Relaxed point defects in Nb2Ta2Ni2Pt3 (Cmmm)

Each is one defect in a periodic cell, named by the atoms that it adds and removes. Nearby atoms may have rearranged, and its site needn't be the most stable one. Unless it was free, the lattice is the bulk crystal's, which may come from another functional.

One Ni vacancy (Nb16Ni15Pt24Ta16), relaxed in r2SCAN:
71
Lattice="8.1169 0 -5.5494 -8.1169 0 -5.5494 -14.2047 12.0184 0" pbc="T T T"
Pt -2.024 0.004 -9.711
Pt 2.017 0.006 -9.711
Pt -2.03 2.852 -9.711
Ni -6.062 5.385 -9.711
Ni -8.117 6.651 -9.711
Pt -12.203 9.182 -9.711
Ta -8.117 4.352 -8.363
Nb -4.053 1.411 -8.323
Nb -0.003 1.434 -8.319
Ta -4.032 4.401 -8.323
Ta -10.178 7.649 -8.332
Ta -6.056 7.645 -8.333
Nb -14.205 10.591 -8.319
Nb -10.153 10.612 -8.33
Ni -8.117 6.639 -7.082
Ni -10.145 5.377 -6.97
Ni -6.089 5.376 -6.97
Pt -6.089 0.002 -6.936
Pt 2.028 0.002 -6.938
Pt -6.089 2.835 -6.935
Pt -2.029 2.836 -6.938
Pt 2.028 2.835 -6.938
Ni -2.028 5.377 -6.904
Ni -12.175 6.659 -6.936
Ni -4.058 6.659 -6.937
Pt -16.233 9.179 -6.938
Pt -12.176 9.188 -6.937
Pt -8.116 9.179 -6.935
Pt -16.233 12.015 -6.94
Pt -8.116 12.015 -6.934
Nb -8.12 1.434 -5.554
Nb 4.064 1.411 -5.55
Ta -12.148 4.401 -5.55
Ta -4.086 4.403 -5.55
Ta -8.117 4.469 -5.602
Ta -10.055 7.586 -5.558
Ta -6.18 7.583 -5.559
Nb -10.144 10.587 -5.553
Nb -6.088 10.591 -5.554
Nb -4.064 1.416 -5.549
Nb -0.001 1.404 -5.543
Ta 0 4.352 -5.51
Ta -14.173 7.645 -5.541
Ta -2.061 7.649 -5.542
Nb -18.27 10.612 -5.544
Nb -14.199 10.61 -5.543
Pt -2.033 0.003 -4.162
Pt -6.091 2.846 -4.162
Pt -2.047 2.834 -4.162
Pt 2.048 2.831 -4.162
Ni -10.048 5.409 -4.162
Ni -6.183 5.405 -4.162
Ni -2.056 5.389 -4.162
Ni -12.119 6.643 -4.162
Ni -4.116 6.646 -4.162
Pt -8.114 9.123 -4.162
Pt -16.235 9.193 -4.162
Pt -12.149 9.179 -4.162
Pt -12.166 12.016 -4.162
Nb -4.064 1.416 -2.775
Nb -0.001 1.404 -2.781
Ta -4.086 4.403 -2.774
Ta -10.055 7.586 -2.766
Ta -6.18 7.583 -2.765
Nb -14.199 10.61 -2.781
Nb -10.144 10.587 -2.771
Ta -8.117 4.469 -2.722
Pt -2.029 2.836 -1.386
Ni -6.089 5.376 -1.354
Pt -12.176 9.188 -1.387
Ni -8.117 6.639 -1.242
